Relaxed structures: P63mc CdBr2(0001) [4H polytype] on Pm-3m BaSnO3(100)

6 cells of CdBr2(0001) on 5 of BaSnO3(100), with [11-20] along [010]; the film is strained by +3.3% and −0.6% in the plane and −1.0% along its normal. The learned potential PET-MAD placed the film on the substrate, for up to three pairs of terminations. DFT then relaxed up to 6 Å on each side of the interface, with the rest of the substrate held and the rest of the film rigid, and the same atoms of each slab alone.

The interface (25 Ba, 48 Br, 24 Cd, 75 O and 25 Sn atoms), relaxed in r2SCAN+rVV10:
197
Lattice="4.1233 0 0 0 20.6164 0 0 0 57.6" pbc="T T F"
O 2.064 -0.002 7.045
O 4.122 2.059 7.045
O 2.064 4.122 7.045
O 4.122 6.182 7.045
O 2.064 8.245 7.045
O 4.122 10.306 7.045
O 2.064 12.368 7.045
O 4.122 14.429 7.045
O 2.064 16.491 7.045
O 4.122 18.552 7.045
Sn 2.06 2.06 7.064
Sn 2.06 6.184 7.064
Sn 2.06 10.307 7.064
Sn 2.06 14.43 7.064
Sn 2.06 18.553 7.064
Ba 4.122 4.12 9.037
Ba 4.122 8.243 9.037
Ba 4.122 12.366 9.037
Ba 4.122 16.49 9.037
Ba 4.122 20.613 9.037
O 2.062 2.061 9.09
O 2.062 6.184 9.09
O 2.062 10.307 9.09
O 2.062 14.43 9.09
O 2.062 18.554 9.09
O 2.064 -0.002 11.147
O 0.001 2.061 11.146
O 2.064 4.122 11.147
O 0.001 6.184 11.146
O 2.064 8.245 11.147
O 0.001 10.308 11.146
O 2.064 12.368 11.147
O 0.001 14.431 11.146
O 2.064 16.491 11.147
O 0.001 18.554 11.146
Sn 2.062 2.06 11.152
Sn 2.062 6.183 11.152
Sn 2.062 10.306 11.152
Sn 2.062 14.43 11.152
Sn 2.062 18.553 11.152
Ba 0 0 13.207
O 2.062 2.062 13.207
Ba 0 4.123 13.207
O 2.062 6.185 13.207
Ba 0 8.246 13.207
O 2.062 10.308 13.207
Ba 0 12.37 13.207
O 2.062 14.431 13.207
Ba 0 16.493 13.207
O 2.062 18.555 13.207
O 2.062 0 15.268
O 0 2.062 15.268
Sn 2.062 2.062 15.268
O 2.062 4.123 15.268
O 0 6.185 15.268
Sn 2.062 6.185 15.268
O 2.062 8.246 15.268
O 0 10.308 15.268
Sn 2.062 10.308 15.268
O 2.062 12.37 15.268
O 0 14.431 15.268
Sn 2.062 14.431 15.268
O 2.062 16.493 15.268
O 0 18.555 15.268
Sn 2.062 18.555 15.268
Ba 0 0 17.33
O 2.062 2.062 17.33
Ba 0 4.123 17.33
O 2.062 6.185 17.33
Ba 0 8.246 17.33
O 2.062 10.308 17.33
Ba 0 12.37 17.33
O 2.062 14.431 17.33
Ba 0 16.493 17.33
O 2.062 18.555 17.33
O 2.062 0 19.392
O 0 2.062 19.392
Sn 2.062 2.062 19.392
O 2.062 4.123 19.392
O 0 6.185 19.392
Sn 2.062 6.185 19.392
O 2.062 8.246 19.392
O 0 10.308 19.392
Sn 2.062 10.308 19.392
O 2.062 12.37 19.392
O 0 14.431 19.392
Sn 2.062 14.431 19.392
O 2.062 16.493 19.392
O 0 18.555 19.392
Sn 2.062 18.555 19.392
Ba 0 0 21.433
Ba 0.001 4.124 21.43
Ba 0 8.247 21.433
Ba 0.001 12.369 21.433
Ba 0.001 16.494 21.433
O 2.063 2.058 21.451
O 2.063 6.188 21.451
O 2.061 10.309 21.453
O 2.065 14.432 21.451
O 2.06 18.554 21.453
O 2.06 -0.001 23.502
O 0.003 2.057 23.496
Sn 2.064 2.06 23.529
O 2.066 4.124 23.488
O 0.002 6.19 23.496
Sn 2.064 6.187 23.53
O 2.06 8.248 23.502
Sn 2.061 10.308 23.533
O 4.122 10.311 23.502
O 2.065 12.37 23.501
O 0.007 14.433 23.497
Sn 2.068 14.432 23.528
O 2.064 16.494 23.503
Sn 2.059 18.555 23.533
O 4.121 18.553 23.504
Ba 0.012 4.123 25.418
Ba 4.116 8.249 25.444
Ba 0.007 12.372 25.436
Ba 0.004 16.493 25.439
Ba 4.113 20.614 25.443
O 2.069 2.066 25.566
O 2.065 6.182 25.567
O 2.056 10.308 25.571
O 2.079 14.432 25.564
O 2.054 18.558 25.572
Br 3.435 18.004 28.736
Br 1.372 0.827 28.76
Br 3.406 4.272 28.843
Br 1.371 7.709 28.818
Br 3.426 11.138 28.797
Br 1.327 14.573 28.753
Cd 3.442 1.945 30.335
Cd 1.341 12.303 30.331
Cd 3.429 15.708 30.306
Cd 1.356 19.136 30.276
Cd 1.344 5.421 30.373
Cd 3.444 8.861 30.368
Br 1.384 16.861 31.837
Br 3.416 20.269 31.837
Br 1.374 3.098 31.867
Br 3.414 6.557 31.896
Br 1.381 10.002 31.884
Br 3.395 13.427 31.87
Br 1.37 0.763 34.99
Br 3.431 4.199 34.99
Br 1.37 7.636 34.99
Br 3.431 11.072 34.99
Br 1.37 14.508 34.99
Br 3.431 17.944 34.99
Cd 1.369 3.056 36.536
Cd 3.43 6.492 36.536
Cd 1.369 9.928 36.536
Cd 3.43 13.364 36.536
Cd 1.369 16.8 36.536
Cd 3.43 20.236 36.536
Br 3.431 1.905 38.083
Br 1.369 5.341 38.083
Br 3.431 8.777 38.083
Br 1.369 12.213 38.083
Br 3.431 15.649 38.083
Br 1.369 19.085 38.083
Br 1.366 0.779 41.237
Br 3.427 4.215 41.237
Br 1.366 7.651 41.237
Br 3.427 11.087 41.237
Br 1.366 14.523 41.237
Br 3.427 17.959 41.237
Cd 3.43 1.923 42.785
Cd 1.368 5.359 42.785
Cd 3.43 8.795 42.785
Cd 1.368 12.231 42.785
Cd 3.43 15.667 42.785
Cd 1.368 19.103 42.785
Br 1.368 3.074 44.332
Br 3.43 6.51 44.332
Br 1.368 9.946 44.332
Br 3.43 13.382 44.332
Br 1.368 16.818 44.332
Br 3.43 20.254 44.332
Br 1.365 0.725 47.461
Br 3.427 4.161 47.461
Br 1.365 7.597 47.461
Br 3.427 11.033 47.461
Br 1.365 14.469 47.461
Br 3.427 17.905 47.461
Cd 1.364 3.02 48.995
Cd 3.426 6.456 48.995
Cd 1.364 9.892 48.995
Cd 3.426 13.328 48.995
Cd 1.364 16.764 48.995
Cd 3.426 20.2 48.995
Br 3.426 1.872 50.53
Br 1.365 5.308 50.53
Br 3.426 8.744 50.53
Br 1.365 12.18 50.53
Br 3.426 15.616 50.53
Br 1.365 19.052 50.53

The strained slab of P63mc CdBr2(0001) [4H polytype] alone (48 Br and 24 Cd atoms), relaxed in r2SCAN+rVV10:
72
Lattice="4.1233 0 0 0 20.6164 0 0 0 35.84" pbc="T T F"
Br 1.394 0.839 7.047
Br 3.456 4.274 7.048
Br 1.394 7.709 7.045
Br 3.456 11.144 7.048
Br 1.395 14.583 7.047
Br 3.457 18.017 7.046
Cd 3.456 1.986 8.586
Cd 1.395 5.423 8.586
Cd 3.457 8.855 8.585
Cd 1.395 12.295 8.585
Cd 3.457 15.73 8.587
Cd 1.396 19.167 8.585
Br 1.396 3.13 10.12
Br 3.458 6.564 10.121
Br 1.396 10 10.117
Br 3.458 13.438 10.12
Br 1.397 16.874 10.12
Br 3.458 20.31 10.12
Br 1.398 0.786 13.256
Br 3.46 4.222 13.256
Br 1.398 7.658 13.256
Br 3.46 11.094 13.256
Br 1.398 14.53 13.256
Br 3.46 17.966 13.256
Cd 1.397 3.079 14.801
Cd 3.459 6.515 14.801
Cd 1.397 9.951 14.801
Cd 3.459 13.387 14.801
Cd 1.397 16.823 14.801
Cd 3.459 20.259 14.801
Br 3.46 1.928 16.349
Br 1.398 5.364 16.349
Br 3.46 8.8 16.349
Br 1.398 12.236 16.349
Br 3.46 15.672 16.349
Br 1.398 19.108 16.349
Br 1.394 0.801 19.503
Br 3.456 4.237 19.503
Br 1.394 7.673 19.503
Br 3.456 11.11 19.503
Br 1.394 14.546 19.503
Br 3.456 17.982 19.503
Cd 3.459 1.946 21.051
Cd 1.397 5.382 21.051
Cd 3.459 8.818 21.051
Cd 1.397 12.254 21.051
Cd 3.459 15.69 21.051
Cd 1.397 19.126 21.051
Br 1.397 3.096 22.598
Br 3.458 6.532 22.598
Br 1.397 9.969 22.598
Br 3.458 13.405 22.598
Br 1.397 16.841 22.598
Br 3.458 20.277 22.598
Br 1.394 0.747 25.727
Br 3.456 4.184 25.727
Br 1.394 7.62 25.727
Br 3.456 11.056 25.727
Br 1.394 14.492 25.727
Br 3.456 17.928 25.727
Cd 1.393 3.042 27.261
Cd 3.454 6.478 27.261
Cd 1.393 9.914 27.261
Cd 3.454 13.35 27.261
Cd 1.393 16.786 27.261
Cd 3.454 20.223 27.261
Br 3.455 1.895 28.795
Br 1.393 5.331 28.795
Br 3.455 8.767 28.795
Br 1.393 12.203 28.795
Br 3.455 15.639 28.795
Br 1.393 19.075 28.795

The interface (25 Ba, 48 Br, 24 Cd, 75 O and 25 Sn atoms), relaxed in r2SCAN+rVV10:
197
Lattice="4.1233 0 0 0 20.6164 0 0 0 57.6" pbc="T T F"
O 2.059 2.06 7.089
O 2.059 6.183 7.089
O 2.059 10.307 7.089
O 2.059 14.43 7.089
O 2.059 18.553 7.089
Ba 0.001 -0.001 7.213
Ba 0.001 4.122 7.213
Ba 0.001 8.245 7.213
Ba 0.001 12.369 7.213
Ba 0.001 16.492 7.213
O 2.062 -0.002 9.149
O 0 2.06 9.149
Sn 2.061 2.059 9.128
O 2.062 4.122 9.149
O 0 6.183 9.149
Sn 2.061 6.183 9.128
O 2.062 8.245 9.149
O 0 10.307 9.149
Sn 2.061 10.306 9.128
O 2.062 12.368 9.149
O 0 14.43 9.149
Sn 2.061 14.429 9.128
O 2.062 16.491 9.149
O 0 18.553 9.149
Sn 2.061 18.552 9.128
O 2.061 2.062 11.199
Ba 4.121 4.12 11.227
O 2.061 6.185 11.199
Ba 4.121 8.244 11.227
O 2.061 10.309 11.199
Ba 4.121 12.367 11.227
O 2.061 14.432 11.199
Ba 4.121 16.49 11.227
O 2.061 18.555 11.199
Ba 4.121 20.614 11.227
O 2.062 0 13.262
O 0 2.062 13.262
Sn 2.062 2.062 13.262
O 2.062 4.123 13.262
O 0 6.185 13.262
Sn 2.062 6.185 13.262
O 2.062 8.246 13.262
O 0 10.308 13.262
Sn 2.062 10.308 13.262
O 2.062 12.37 13.262
O 0 14.431 13.262
Sn 2.062 14.431 13.262
O 2.062 16.493 13.262
O 0 18.555 13.262
Sn 2.062 18.555 13.262
Ba 0 0 15.323
O 2.062 2.062 15.323
Ba 0 4.123 15.323
O 2.062 6.185 15.323
Ba 0 8.246 15.323
O 2.062 10.308 15.323
Ba 0 12.37 15.323
O 2.062 14.431 15.323
Ba 0 16.493 15.323
O 2.062 18.555 15.323
O 2.062 0 17.385
O 0 2.062 17.385
Sn 2.062 2.062 17.385
O 2.062 4.123 17.385
O 0 6.185 17.385
Sn 2.062 6.185 17.385
O 2.062 8.246 17.385
O 0 10.308 17.385
Sn 2.062 10.308 17.385
O 2.062 12.37 17.385
O 0 14.431 17.385
Sn 2.062 14.431 17.385
O 2.062 16.493 17.385
O 0 18.555 17.385
Sn 2.062 18.555 17.385
Ba 0 0 19.447
O 2.062 2.062 19.447
Ba 0 4.123 19.447
O 2.062 6.185 19.447
Ba 0 8.246 19.447
O 2.062 10.308 19.447
Ba 0 12.37 19.447
O 2.062 14.431 19.447
Ba 0 16.493 19.447
O 2.062 18.555 19.447
O 2.062 0.003 21.504
O 0 2.058 21.514
Sn 2.062 2.061 21.506
O 2.062 4.118 21.505
O 0 6.185 21.493
Sn 2.062 6.184 21.494
O 2.062 8.251 21.507
O 0 10.313 21.515
Sn 2.062 10.309 21.506
O 2.062 12.368 21.505
O 0 14.429 21.508
Sn 2.062 14.428 21.502
O 2.062 16.492 21.513
O 0 18.554 21.503
Sn 2.062 18.558 21.499
O 2.061 6.178 23.538
Ba 0.001 0.011 23.616
O 2.063 2.054 23.578
Ba 0 4.115 23.604
Ba 0 8.251 23.602
O 2.063 10.319 23.579
Ba 0.001 12.361 23.62
O 2.062 14.405 23.563
Ba 0 16.493 23.596
O 2.062 18.583 23.555
Sn 2.061 6.183 25.548
O 4.122 6.189 25.524
O 2.061 16.495 25.526
O 0.002 2.063 25.618
Sn 2.063 2.066 25.609
O 2.062 4.134 25.607
O 2.062 8.234 25.583
O 0.002 10.304 25.632
Sn 2.063 10.302 25.607
O 2.063 12.372 25.636
O 0 14.449 25.617
Sn 2.062 14.432 25.579
O 0 18.533 25.589
Sn 2.062 18.556 25.568
O 2.063 20.611 25.641
Br 2.117 2.532 28.708
Br 0.066 6.018 28.768
Br 2.116 9.499 28.75
Br 0.054 12.907 28.753
Br 2.12 16.314 28.793
Br 0.059 19.733 28.757
Cd 2.119 0.233 30.276
Cd 0.062 3.713 30.254
Cd 2.121 7.163 30.305
Cd 0.056 10.651 30.283
Cd 2.117 14.017 30.32
Cd 0.059 17.449 30.318
Br 0.056 1.436 31.788
Br 2.126 4.835 31.798
Br 0.057 8.318 31.802
Br 2.118 11.725 31.856
Br 0.057 15.157 31.861
Br 2.12 18.598 31.856
Br 2.121 2.496 34.953
Br 0.059 5.932 34.953
Br 2.121 9.368 34.953
Br 0.059 12.804 34.953
Br 2.121 16.241 34.953
Br 0.059 19.677 34.953
Cd 0.058 1.353 36.498
Cd 2.12 4.789 36.498
Cd 0.058 8.225 36.498
Cd 2.12 11.661 36.498
Cd 0.058 15.097 36.498
Cd 2.12 18.533 36.498
Br 2.12 0.202 38.045
Br 0.059 3.638 38.045
Br 2.12 7.074 38.045
Br 0.059 10.51 38.045
Br 2.12 13.946 38.045
Br 0.059 17.382 38.045
Br 2.117 2.511 41.2
Br 0.055 5.947 41.2
Br 2.117 9.384 41.2
Br 0.055 12.82 41.2
Br 2.117 16.256 41.2
Br 0.055 19.692 41.2
Cd 2.119 0.22 42.747
Cd 0.058 3.656 42.747
Cd 2.119 7.092 42.747
Cd 0.058 10.528 42.747
Cd 2.119 13.964 42.747
Cd 0.058 17.4 42.747
Br 0.057 1.371 44.295
Br 2.119 4.807 44.295
Br 0.057 8.243 44.295
Br 2.119 11.679 44.295
Br 0.057 15.115 44.295
Br 2.119 18.551 44.295
Br 2.116 2.458 47.423
Br 0.055 5.894 47.423
Br 2.116 9.33 47.423
Br 0.055 12.766 47.423
Br 2.116 16.202 47.423
Br 0.055 19.638 47.423
Cd 0.053 1.316 48.958
Cd 2.115 4.752 48.958
Cd 0.053 8.188 48.958
Cd 2.115 11.624 48.958
Cd 0.053 15.06 48.958
Cd 2.115 18.497 48.958
Br 2.116 0.169 50.492
Br 0.054 3.605 50.492
Br 2.116 7.041 50.492
Br 0.054 10.477 50.492
Br 2.116 13.913 50.492
Br 0.054 17.349 50.492
